Relaxed structures from a DFT study of H at the coincidence interface of Ir(111) with Ta-terminated WC-type TaN(0001)

They can include metastable forms and reference structures, such as a clean host or a free molecule. Learned potentials proposed many of the starting structures, and made any amorphous part.

A periodic cell (HIr96N39Ta52), relaxed in r2SCAN with the first 42 atoms held:
188
Lattice="10.8748 0 0 -5.4374 9.4178 0 -5.4374 3.1393 24.319" pbc="T T T"
N 0.795 2.905 20.418
N 3.692 3.577 20.423
N -1.303 5.081 20.423
N 1.629 5.771 20.401
N -6.347 6.482 20.418
N -0.437 7.926 20.418
N 2.497 8.655 20.423
N -4.267 4.31 20.462
N -3.405 7.219 20.454
N -5.475 9.406 20.454
N -2.546 10.105 20.454
N 0.405 10.814 20.462
N -7.564 11.607 20.462
Ta 5.283 3.018 21.908
Ta -2.583 3.983 21.908
Ta 0.355 4.648 21.879
Ta 3.238 5.229 21.879
Ta -4.751 5.972 21.906
Ta -1.693 6.804 21.905
Ta 1.294 7.435 21.879
Ta -6.691 8.131 21.905
Ta -3.809 8.91 21.89
Ta -0.793 9.563 21.906
Ta -8.689 10.312 21.908
Ta -5.882 11.196 21.906
Ta -3.043 11.796 21.905
Ir 1.629 5.771 24.042
Ir 0.355 3.316 24.122
Ir 3.125 3.526 24.098
Ir -1.063 5.597 24.098
Ir -6.483 5.896 24.122
Ir -5.123 8.137 24.125
Ir 0.139 8.101 24.122
Ir -8.05 8.189 24.098
Ir -2.482 8.158 24.125
Ir -3.821 10.435 24.125
Ir -3.694 5.772 24.177
Ir -6.584 10.38 24.177
Ir -1.148 10.579 24.177
Ir -2.432 3.304 24.312
Ir -5.079 3.487 24.312
Ir -9.352 10.521 24.312
Ir 3.026 1.814 2.128
Ir 5.731 1.835 2.09
Ir 0.284 1.907 2.133
Ir 8.429 1.889 2.092
Ir -1.121 4.227 2.098
Ir 1.65 4.208 2.087
Ir 4.345 4.177 2.098
Ir 7.033 4.199 2.093
Ir 0.256 6.547 2.088
Ir -2.505 6.552 2.13
Ir 2.976 6.584 2.085
Ir 5.651 6.552 2.135
Ir -1.053 8.879 2.136
Ir 1.656 8.936 2.097
Ir 4.361 8.973 2.128
Ir -3.809 8.918 2.199
Ir -1.089 1.097 4.324
Ir 4.361 1.065 4.326
Ir 7.074 1.073 4.306
Ir -2.455 3.444 4.308
Ir 2.981 3.432 4.321
Ir 5.693 3.421 4.304
Ir 0.27 3.454 4.316
Ir -3.832 5.778 4.325
Ir -1.088 5.789 4.32
Ir 1.627 5.785 4.305
Ir 4.322 5.776 4.318
Ir 0.287 8.126 4.32
Ir 2.986 8.135 4.319
Ir 1.628 1.09 4.352
Ir -5.183 8.135 4.351
Ir -2.441 8.133 4.353
Ir -1.096 2.648 6.523
Ir 1.612 2.667 6.548
Ir 4.325 2.672 6.523
Ir 7.06 2.654 6.503
Ir -2.428 5.013 6.521
Ir 5.707 5.009 6.524
Ir 4.336 7.34 6.547
Ir -3.801 7.356 6.539
Ir -1.071 7.365 6.548
Ir -5.181 9.709 6.536
Ir -2.453 9.726 6.539
Ir 0.262 9.721 6.526
Ir 2.975 9.691 6.519
Ir 0.276 5.009 6.557
Ir 2.976 5.014 6.56
Ir 1.622 7.354 6.56
Ir 8.404 1.827 8.688
Ir 2.958 1.884 8.74
Ir 5.664 1.913 8.704
Ir -1.064 4.196 8.738
Ir 7.106 4.245 8.695
Ir 4.355 4.266 8.746
Ir -2.424 6.597 8.736
Ir -3.805 8.938 8.727
Ir 4.335 8.909 8.727
Ir 0.245 1.835 8.758
Ir 1.637 4.22 8.793
Ir 0.258 6.572 8.792
Ir 2.976 6.589 8.791
Ir 5.742 6.584 8.762
Ir 1.579 8.931 8.752
Ir -1.117 8.97 8.764
Ir -2.425 3.36 10.854
Ir 5.766 3.542 10.891
Ir -5.156 8.177 10.926
Ir 1.529 10.54 10.881
Ir -3.693 5.775 11.006
Ir -6.626 10.438 11.001
Ir -3.841 10.494 11.044
Ir -1.126 10.623 11.009
Ir 0.33 3.378 11.059
Ir 3.083 3.557 11.087
Ir -1.043 5.661 11.079
Ir 4.36 5.916 11.094
Ir 0.18 8.127 11.053
Ir -2.452 8.188 11.053
Ir 2.831 8.189 11.098
Ir 1.629 5.793 11.187
H -5.004 7.67 12.735
Ta -0.432 1.737 13.292
Ta 2.396 2.378 13.293
Ta 5.291 2.98 13.289
Ta -2.569 3.939 13.281
Ta 0.343 4.644 13.326
Ta 3.235 5.205 13.329
Ta -4.748 5.847 13.31
Ta -1.722 6.794 13.294
Ta 1.284 7.433 13.324
Ta 4.146 8.114 13.306
Ta -3.754 8.96 13.303
Ta -0.797 9.558 13.285
Ta 2.185 10.3 13.286
N -2.115 2.164 14.738
N -5.469 9.398 14.742
N -2.55 10.093 14.738
N 0.403 10.792 14.747
N 0.795 2.895 14.782
N 3.697 3.557 14.778
N -4.26 4.286 14.751
N -1.304 5.065 14.775
N 1.627 5.76 14.799
N 4.53 6.455 14.784
N -3.393 7.199 14.752
N -0.441 7.914 14.778
N 2.506 8.637 14.771
Ta 2.468 2.373 16.168
Ta 5.393 3.085 16.165
Ta -2.559 3.831 16.162
Ta 0.371 4.559 16.179
Ta 3.3 5.268 16.181
Ta -4.655 5.995 16.17
Ta -1.724 6.726 16.167
Ta 1.218 7.449 16.178
Ta -6.726 8.176 16.169
Ta -3.808 8.895 16.161
Ta -0.867 9.613 16.165
Ta 2.062 10.35 16.162
Ta -5.895 11.085 16.165
N 0.794 2.865 17.6
N 3.725 3.573 17.601
N -4.233 4.306 17.602
N -1.313 5.041 17.6
N 1.629 5.763 17.601
N -6.317 6.488 17.601
N -3.398 7.21 17.599
N -0.463 7.936 17.599
N 2.478 8.67 17.599
N -5.477 9.391 17.598
N -2.548 10.102 17.599
N 0.384 10.827 17.6
N -7.571 11.567 17.599
Ta 5.392 3.098 19.039
Ta -2.563 3.842 19.038
Ta 0.369 4.566 19.023
Ta 3.299 5.277 19.023
Ta -4.657 6.003 19.035
Ta -1.725 6.735 19.031
Ta 1.219 7.458 19.022
Ta -6.73 8.187 19.032
Ta -3.808 8.906 19.035
Ta -0.87 9.622 19.034
Ta -8.815 10.359 19.038
Ta -5.897 11.092 19.034
Ta -2.969 11.796 19.032

A periodic cell (HIr96N39Ta52), relaxed in r2SCAN with the first 42 atoms held:
188
Lattice="10.8748 0 0 -5.4374 9.4178 0 -5.4374 3.1393 24.319" pbc="T T T"
N 0.795 2.905 20.418
N 3.692 3.577 20.423
N -1.303 5.081 20.423
N 1.629 5.771 20.401
N -6.347 6.482 20.418
N -0.437 7.926 20.418
N 2.497 8.655 20.423
N -4.267 4.31 20.462
N -3.405 7.219 20.454
N -5.475 9.406 20.454
N -2.546 10.105 20.454
N 0.405 10.814 20.462
N -7.564 11.607 20.462
Ta 5.283 3.018 21.908
Ta -2.583 3.983 21.908
Ta 0.355 4.648 21.879
Ta 3.238 5.229 21.879
Ta -4.751 5.972 21.906
Ta -1.693 6.804 21.905
Ta 1.294 7.435 21.879
Ta -6.691 8.131 21.905
Ta -3.809 8.91 21.89
Ta -0.793 9.563 21.906
Ta -8.689 10.312 21.908
Ta -5.882 11.196 21.906
Ta -3.043 11.796 21.905
Ir 1.629 5.771 24.042
Ir 0.355 3.316 24.122
Ir 3.125 3.526 24.098
Ir -1.063 5.597 24.098
Ir -6.483 5.896 24.122
Ir -5.123 8.137 24.125
Ir 0.139 8.101 24.122
Ir -8.05 8.189 24.098
Ir -2.482 8.158 24.125
Ir -3.821 10.435 24.125
Ir -3.694 5.772 24.177
Ir -6.584 10.38 24.177
Ir -1.148 10.579 24.177
Ir -2.432 3.304 24.312
Ir -5.079 3.487 24.312
Ir -9.352 10.521 24.312
Ir 3.029 1.804 2.127
Ir 5.735 1.823 2.093
Ir 0.288 1.898 2.133
Ir 8.433 1.877 2.093
Ir -1.118 4.217 2.097
Ir 1.653 4.198 2.083
Ir 4.35 4.165 2.097
Ir 7.037 4.187 2.094
Ir -2.503 6.54 2.128
Ir 0.258 6.536 2.085
Ir 5.656 6.541 2.135
Ir 2.981 6.573 2.085
Ir -1.051 8.868 2.135
Ir 1.66 8.925 2.097
Ir 4.365 8.961 2.128
Ir -3.807 8.908 2.199
Ir 4.364 1.044 4.324
Ir -1.081 1.078 4.325
Ir 7.082 1.053 4.307
Ir -2.447 3.427 4.309
Ir 0.277 3.438 4.313
Ir 2.984 3.415 4.316
Ir 5.699 3.405 4.309
Ir -3.825 5.76 4.326
Ir -1.083 5.77 4.317
Ir 1.631 5.764 4.299
Ir 4.328 5.758 4.317
Ir 0.291 8.106 4.317
Ir 2.993 8.115 4.318
Ir 1.632 1.072 4.352
Ir -5.176 8.116 4.353
Ir -2.437 8.114 4.353
Ir -1.085 2.624 6.522
Ir 1.619 2.643 6.548
Ir 4.332 2.646 6.518
Ir 7.072 2.629 6.499
Ir -2.42 4.991 6.524
Ir 5.717 4.983 6.526
Ir -3.794 7.333 6.544
Ir -1.067 7.339 6.547
Ir 4.347 7.314 6.547
Ir -5.171 9.684 6.543
Ir -2.449 9.7 6.541
Ir 0.268 9.694 6.519
Ir 2.989 9.664 6.516
Ir 0.282 4.983 6.557
Ir 2.986 4.987 6.557
Ir 1.631 7.322 6.55
Ir 8.426 1.794 8.682
Ir 2.964 1.855 8.732
Ir 5.673 1.877 8.683
Ir -1.056 4.165 8.746
Ir 4.365 4.237 8.748
Ir 7.122 4.207 8.698
Ir -2.42 6.569 8.742
Ir -3.807 8.904 8.745
Ir 1.594 8.883 8.716
Ir 4.358 8.869 8.738
Ir 0.258 1.804 8.765
Ir 1.646 4.191 8.792
Ir 0.266 6.539 8.787
Ir 2.99 6.559 8.79
Ir 5.756 6.552 8.765
Ir -1.11 8.939 8.764
Ir 1.579 10.478 10.79
Ir -2.409 3.31 10.879
Ir 5.774 3.491 10.874
Ir -3.684 5.734 11.008
Ir -6.608 10.385 11.008
Ir -1.127 10.572 10.961
Ir 0.348 3.352 11.062
Ir 3.092 3.522 11.096
Ir -1.038 5.625 11.086
Ir 4.374 5.853 11.06
Ir -5.129 8.098 11.057
Ir 0.174 8.079 11.067
Ir 2.844 8.146 11.089
Ir -2.447 8.166 11.061
Ir -3.841 10.458 11.063
Ir 1.631 5.765 11.187
H 0.593 10.734 12.284
Ta -0.455 1.779 13.285
Ta 2.391 2.376 13.294
Ta 5.287 3.028 13.307
Ta -2.591 3.98 13.285
Ta 0.343 4.653 13.326
Ta 3.238 5.226 13.326
Ta -4.744 5.98 13.286
Ta -1.694 6.815 13.29
Ta 1.293 7.45 13.325
Ta 4.183 8.138 13.291
Ta -3.821 8.911 13.285
Ta -0.812 9.594 13.31
Ta 2.169 10.34 13.314
N -2.123 2.186 14.744
N -4.271 4.322 14.744
N -3.408 7.225 14.733
N -5.478 9.411 14.735
N -2.552 10.106 14.74
N 0.791 2.905 14.78
N 3.689 3.582 14.781
N -1.31 5.083 14.775
N 1.624 5.777 14.797
N 4.526 6.488 14.778
N -0.444 7.934 14.781
N 2.495 8.669 14.774
N 0.381 10.824 14.789
Ta 2.463 2.387 16.168
Ta 5.387 3.109 16.173
Ta -2.567 3.85 16.162
Ta 0.366 4.574 16.178
Ta 3.295 5.286 16.179
Ta -4.661 6.013 16.163
Ta -1.729 6.742 16.165
Ta 1.214 7.467 16.179
Ta -6.734 8.195 16.166
Ta -3.813 8.913 16.156
Ta -0.876 9.63 16.174
Ta 2.054 10.368 16.172
Ta -5.899 11.099 16.164
N 0.79 2.875 17.599
N 3.72 3.586 17.602
N -4.237 4.321 17.602
N -1.316 5.053 17.599
N 1.626 5.774 17.6
N -6.32 6.5 17.599
N -3.401 7.221 17.597
N -0.466 7.945 17.601
N 2.474 8.682 17.601
N -5.481 9.403 17.597
N -2.553 10.113 17.6
N 0.38 10.839 17.609
N -7.575 11.579 17.602
Ta 5.39 3.104 19.041
Ta -2.565 3.849 19.038
Ta 0.368 4.571 19.022
Ta 3.297 5.283 19.023
Ta -4.659 6.01 19.034
Ta -1.727 6.74 19.031
Ta 1.217 7.463 19.023
Ta -6.732 8.193 19.031
Ta -3.81 8.911 19.034
Ta -0.873 9.627 19.037
Ta -8.817 10.365 19.041
Ta -5.899 11.098 19.034
Ta -2.972 11.802 19.032

A periodic cell (HIr95N39Ta52), relaxed in r2SCAN with the first 42 atoms held:
187
Lattice="10.8748 0 0 -5.4374 9.4178 0 -5.4374 3.1393 24.319" pbc="T T T"
N 0.795 2.905 20.418
N 3.692 3.577 20.423
N -1.303 5.081 20.423
N 1.629 5.771 20.401
N -6.347 6.482 20.418
N -0.437 7.926 20.418
N 2.497 8.655 20.423
N -4.267 4.31 20.462
N -3.405 7.219 20.454
N -5.475 9.406 20.454
N -2.546 10.105 20.454
N 0.405 10.814 20.462
N -7.564 11.607 20.462
Ta 5.283 3.018 21.908
Ta -2.583 3.983 21.908
Ta 0.355 4.648 21.879
Ta 3.238 5.229 21.879
Ta -4.751 5.972 21.906
Ta -1.693 6.804 21.905
Ta 1.294 7.435 21.879
Ta -6.691 8.131 21.905
Ta -3.809 8.91 21.89
Ta -0.793 9.563 21.906
Ta -8.689 10.312 21.908
Ta -5.882 11.196 21.906
Ta -3.043 11.796 21.905
Ir 1.629 5.771 24.042
Ir 0.355 3.316 24.122
Ir 3.125 3.526 24.098
Ir -1.063 5.597 24.098
Ir -6.483 5.896 24.122
Ir -5.123 8.137 24.125
Ir 0.139 8.101 24.122
Ir -8.05 8.189 24.098
Ir -2.482 8.158 24.125
Ir -3.821 10.435 24.125
Ir -3.694 5.772 24.177
Ir -6.584 10.38 24.177
Ir -1.148 10.579 24.177
Ir -2.432 3.304 24.312
Ir -5.079 3.487 24.312
Ir -9.352 10.521 24.312
Ir 3.02 1.793 2.137
Ir 5.726 1.809 2.098
Ir 0.278 1.886 2.148
Ir 8.426 1.862 2.103
Ir -1.123 4.2 2.114
Ir 1.644 4.186 2.097
Ir 4.342 4.152 2.105
Ir 7.034 4.173 2.103
Ir -2.508 6.526 2.137
Ir 0.25 6.52 2.095
Ir 5.649 6.527 2.139
Ir 2.971 6.56 2.097
Ir -1.059 8.854 2.137
Ir 1.65 8.91 2.107
Ir 4.358 8.95 2.134
Ir -3.814 8.896 2.204
Ir 4.352 1.024 4.339
Ir 7.067 1.031 4.315
Ir -1.098 1.05 4.339
Ir -2.464 3.401 4.327
Ir 2.976 3.394 4.331
Ir 5.688 3.382 4.313
Ir -3.839 5.739 4.335
Ir 1.614 5.75 4.326
Ir 4.314 5.739 4.326
Ir -1.099 5.756 4.342
Ir 0.276 8.089 4.324
Ir 2.978 8.098 4.333
Ir 1.624 1.047 4.365
Ir 0.262 3.406 4.351
Ir -5.187 8.095 4.363
Ir -2.449 8.094 4.359
Ir -1.107 2.587 6.544
Ir 4.32 2.613 6.543
Ir 7.054 2.592 6.518
Ir -2.44 4.952 6.538
Ir 5.698 4.955 6.536
Ir 2.957 9.633 6.546
Ir 0.251 9.672 6.549
Ir 1.614 2.612 6.572
Ir 0.257 4.946 6.574
Ir 2.962 4.966 6.569
Ir -3.806 7.305 6.553
Ir -1.082 7.311 6.565
Ir 1.603 7.304 6.587
Ir 4.327 7.292 6.56
Ir -5.183 9.656 6.556
Ir -2.454 9.674 6.563
Ir 8.421 1.742 8.717
Ir 5.668 1.86 8.734
Ir 4.328 4.205 8.74
Ir 7.102 4.152 8.712
Ir 0.252 1.768 8.774
Ir 2.981 1.814 8.793
Ir -1.1 4.1 8.786
Ir 1.62 4.152 8.802
Ir -2.441 6.524 8.758
Ir 0.239 6.484 8.795
Ir 5.738 6.519 8.768
Ir 2.961 6.553 8.812
Ir 4.332 8.845 8.75
Ir -3.799 8.881 8.762
Ir -1.123 8.909 8.802
Ir 1.538 8.904 8.809
Ir 5.693 3.495 10.842
Ir -2.541 3.151 10.948
Ir 3.042 3.463 11.027
Ir -3.72 5.665 11.011
Ir 4.331 5.822 11.041
Ir -2.478 8.119 11.024
Ir -6.557 10.332 10.986
Ir -3.84 10.413 11.04
Ir 0.343 3.284 11.107
Ir -1.101 5.499 11.124
Ir 0.09 7.905 11.077
Ir -5.149 8.053 11.068
Ir 2.764 8.185 11.093
Ir 0.899 10.38 11.149
Ir 1.604 5.722 11.19
H 4.063 1.836 12.737
Ta -0.744 9.529 13.174
Ta -0.457 1.766 13.296
Ta 2.325 2.425 13.289
Ta 5.389 3.058 13.295
Ta -2.537 4.002 13.295
Ta 0.338 4.669 13.335
Ta 3.253 5.232 13.316
Ta -4.731 6.016 13.281
Ta -1.684 6.831 13.279
Ta 1.333 7.456 13.317
Ta -6.681 8.183 13.275
Ta -3.768 8.949 13.271
Ta 2.206 10.397 13.253
N -4.25 4.335 14.726
N -3.396 7.242 14.726
N -0.42 7.985 14.734
N -5.47 9.428 14.727
N -2.564 10.123 14.735
N 0.432 10.83 14.712
N -2.113 2.217 14.752
N 0.793 2.924 14.785
N 3.708 3.591 14.755
N -1.293 5.107 14.788
N 1.636 5.794 14.791
N 4.538 6.504 14.766
N 2.509 8.702 14.757
Ta -3.803 8.927 16.145
Ta -0.867 9.651 16.125
Ta 2.068 10.384 16.149
Ta 2.474 2.398 16.158
Ta 5.4 3.119 16.153
Ta -2.553 3.87 16.164
Ta 0.376 4.595 16.18
Ta 3.307 5.299 16.168
Ta -4.652 6.027 16.156
Ta -1.717 6.765 16.156
Ta 1.227 7.489 16.164
Ta -6.726 8.21 16.155
Ta -5.893 11.115 16.164
N 0.798 2.884 17.598
N 3.73 3.594 17.591
N -4.232 4.33 17.596
N -1.308 5.069 17.598
N 1.635 5.787 17.595
N -6.313 6.509 17.591
N -3.393 7.232 17.59
N -0.459 7.964 17.584
N 2.48 8.693 17.591
N -5.474 9.412 17.592
N -2.541 10.123 17.585
N 0.384 10.848 17.585
N -7.569 11.589 17.597
Ta 5.393 3.109 19.033
Ta -2.562 3.854 19.037
Ta 0.372 4.577 19.021
Ta 3.301 5.287 19.018
Ta -4.655 6.015 19.03
Ta -1.722 6.748 19.026
Ta 1.22 7.47 19.016
Ta -6.729 8.198 19.026
Ta -3.806 8.917 19.029
Ta -0.868 9.634 19.022
Ta -8.815 10.371 19.033
Ta -5.896 11.103 19.032
Ta -2.968 11.806 19.026

A slab (HIr96N39Ta52, net moment 3 μB), relaxed in r2SCAN with the first 42 atoms held:
188
Lattice="10.8748 0 0 -5.4374 9.4178 0 0 0 34.94" pbc="T T F"
N 0.794 2.904 13.614
N 3.691 3.576 13.62
N -1.304 5.081 13.62
N 1.628 5.771 13.597
N 4.528 6.481 13.614
N -0.437 7.926 13.614
N 2.497 8.654 13.62
N 2.89 0.687 13.651
N 5.841 1.395 13.658
N 8.748 2.189 13.658
N 6.608 4.309 13.658
N -3.405 7.219 13.651
N 5.399 9.405 13.651
Ta 4.644 0.145 15.103
Ta 7.623 0.894 15.105
Ta -0.446 1.777 15.103
Ta 2.394 2.377 15.102
Ta 5.282 3.017 15.105
Ta 8.292 3.983 15.105
Ta 0.354 4.648 15.075
Ta 3.237 5.228 15.075
Ta 6.123 5.971 15.103
Ta -1.693 6.804 15.102
Ta 1.293 7.435 15.075
Ta 4.184 8.131 15.102
Ta -3.809 8.91 15.086
Ir 1.628 5.771 17.238
Ir 1.616 1.017 17.322
Ir 0.355 3.316 17.318
Ir 3.124 3.526 17.295
Ir -1.064 5.597 17.295
Ir 4.391 5.895 17.318
Ir 0.139 8.101 17.318
Ir 5.751 8.137 17.322
Ir -2.483 8.158 17.322
Ir 2.824 8.189 17.295
Ir 9.727 0.962 17.374
Ir 4.289 1.16 17.374
Ir 7.18 5.771 17.374
Ir 6.96 1.103 17.509
Ir 8.442 3.304 17.509
Ir 5.795 3.487 17.509
H 5.394 9.393 5.465
Ta 4.544 0.214 6.507
Ta 7.474 0.944 6.506
Ta -0.47 1.693 6.51
Ta 2.472 2.396 6.504
Ta 5.393 3.113 6.505
Ta 8.327 3.83 6.507
Ta 0.373 4.553 6.498
Ta 3.306 5.298 6.501
Ta 6.232 6.002 6.506
Ta -1.727 6.74 6.502
Ta 1.217 7.466 6.498
Ta 4.117 8.168 6.509
Ta -3.782 8.9 6.512
N 2.889 0.696 7.968
N 5.815 1.423 7.97
N 8.738 2.155 7.969
N 0.791 2.877 7.964
N 3.719 3.591 7.965
N 6.644 4.324 7.97
N -1.301 5.045 7.966
N 1.629 5.772 7.96
N 4.553 6.492 7.965
N -3.388 7.218 7.968
N -0.466 7.944 7.966
N 2.462 8.667 7.964
N 5.394 9.394 7.963
Ta 4.558 0.215 9.362
Ta 7.487 0.942 9.361
Ta -0.462 1.667 9.359
Ta 2.465 2.387 9.357
Ta 5.393 3.112 9.361
Ta 8.318 3.841 9.362
Ta 0.372 4.565 9.351
Ta 3.3 5.285 9.352
Ta 6.227 6.013 9.361
Ta -1.719 6.736 9.357
Ta 1.21 7.461 9.351
Ta 4.139 8.187 9.356
Ta -3.81 8.91 9.361
N 2.886 0.696 10.798
N 5.816 1.421 10.799
N 8.738 2.153 10.799
N 0.792 2.873 10.789
N 3.72 3.589 10.789
N 6.642 4.32 10.799
N -1.306 5.048 10.789
N 1.628 5.771 10.778
N 4.556 6.495 10.789
N -3.395 7.218 10.798
N -0.463 7.943 10.789
N 2.47 8.673 10.789
N 5.394 9.397 10.796
Ta 4.566 0.209 12.232
Ta 7.494 0.944 12.236
Ta -0.461 1.677 12.231
Ta 2.466 2.384 12.226
Ta 5.391 3.104 12.236
Ta 8.312 3.846 12.237
Ta 0.37 4.569 12.213
Ta 3.297 5.282 12.213
Ta 6.218 6.008 12.232
Ta -1.724 6.738 12.227
Ta 1.217 7.461 12.213
Ta 4.142 8.189 12.226
Ta -3.809 8.91 12.234
Ir 0.254 0.255 19.61
Ir 2.975 0.298 19.61
Ir 8.367 0.261 19.648
Ir 1.654 2.649 19.62
Ir 4.36 2.687 19.647
Ir -2.411 4.943 19.648
Ir 0.293 4.963 19.614
Ir 2.99 5.018 19.615
Ir -3.787 7.339 19.609
Ir -1.089 7.305 19.62
Ir 1.595 7.328 19.615
Ir 4.314 7.354 19.62
Ir 5.648 0.262 19.651
Ir -1.051 2.589 19.651
Ir 7.064 2.63 19.713
Ir 5.719 5.041 19.651
Ir 0.285 1.831 21.84
Ir 2.991 1.848 21.843
Ir -1.072 4.179 21.846
Ir 1.641 4.197 21.837
Ir 4.352 4.226 21.846
Ir -2.451 6.547 21.843
Ir 0.258 6.541 21.837
Ir 2.979 6.567 21.837
Ir 5.707 6.576 21.84
Ir -3.811 8.908 21.832
Ir -1.114 8.899 21.84
Ir 1.599 8.9 21.846
Ir 4.339 8.91 21.843
Ir 5.692 1.846 21.861
Ir 8.428 1.833 21.862
Ir 7.071 4.209 21.861
Ir 1.627 1.058 24.076
Ir 4.34 1.053 24.073
Ir 7.061 1.055 24.07
Ir 9.788 1.059 24.073
Ir 0.271 3.413 24.068
Ir 2.986 3.413 24.067
Ir 5.7 3.417 24.07
Ir 8.426 3.413 24.07
Ir -1.095 5.766 24.067
Ir 1.624 5.768 24.058
Ir 4.341 5.773 24.069
Ir 7.059 5.773 24.073
Ir -2.455 8.121 24.077
Ir 0.262 8.118 24.069
Ir 2.983 8.124 24.067
Ir 5.703 8.125 24.076
Ir 0.267 0.274 26.283
Ir 2.984 0.271 26.283
Ir 5.702 0.271 26.279
Ir 8.422 0.274 26.278
Ir -1.092 2.628 26.28
Ir 1.628 2.629 26.28
Ir 4.343 2.627 26.277
Ir 7.062 2.628 26.277
Ir -2.454 4.983 26.278
Ir 0.267 4.982 26.277
Ir 2.983 4.984 26.277
Ir 5.701 4.985 26.28
Ir -3.814 7.338 26.283
Ir -1.095 7.334 26.28
Ir 1.623 7.336 26.277
Ir 4.341 7.339 26.28
Ir 5.702 1.842 28.45
Ir 8.422 1.843 28.45
Ir -1.094 4.196 28.449
Ir 1.627 4.197 28.45
Ir 4.345 4.198 28.449
Ir 7.062 4.198 28.45
Ir 0.264 6.55 28.449
Ir 2.983 6.554 28.449
Ir 1.623 8.907 28.449
Ir 0.267 1.844 28.452
Ir 2.986 1.841 28.453
Ir -2.456 6.551 28.453
Ir 5.701 6.552 28.452
Ir -3.813 8.906 28.455
Ir -1.093 8.905 28.452
Ir 4.343 8.909 28.453
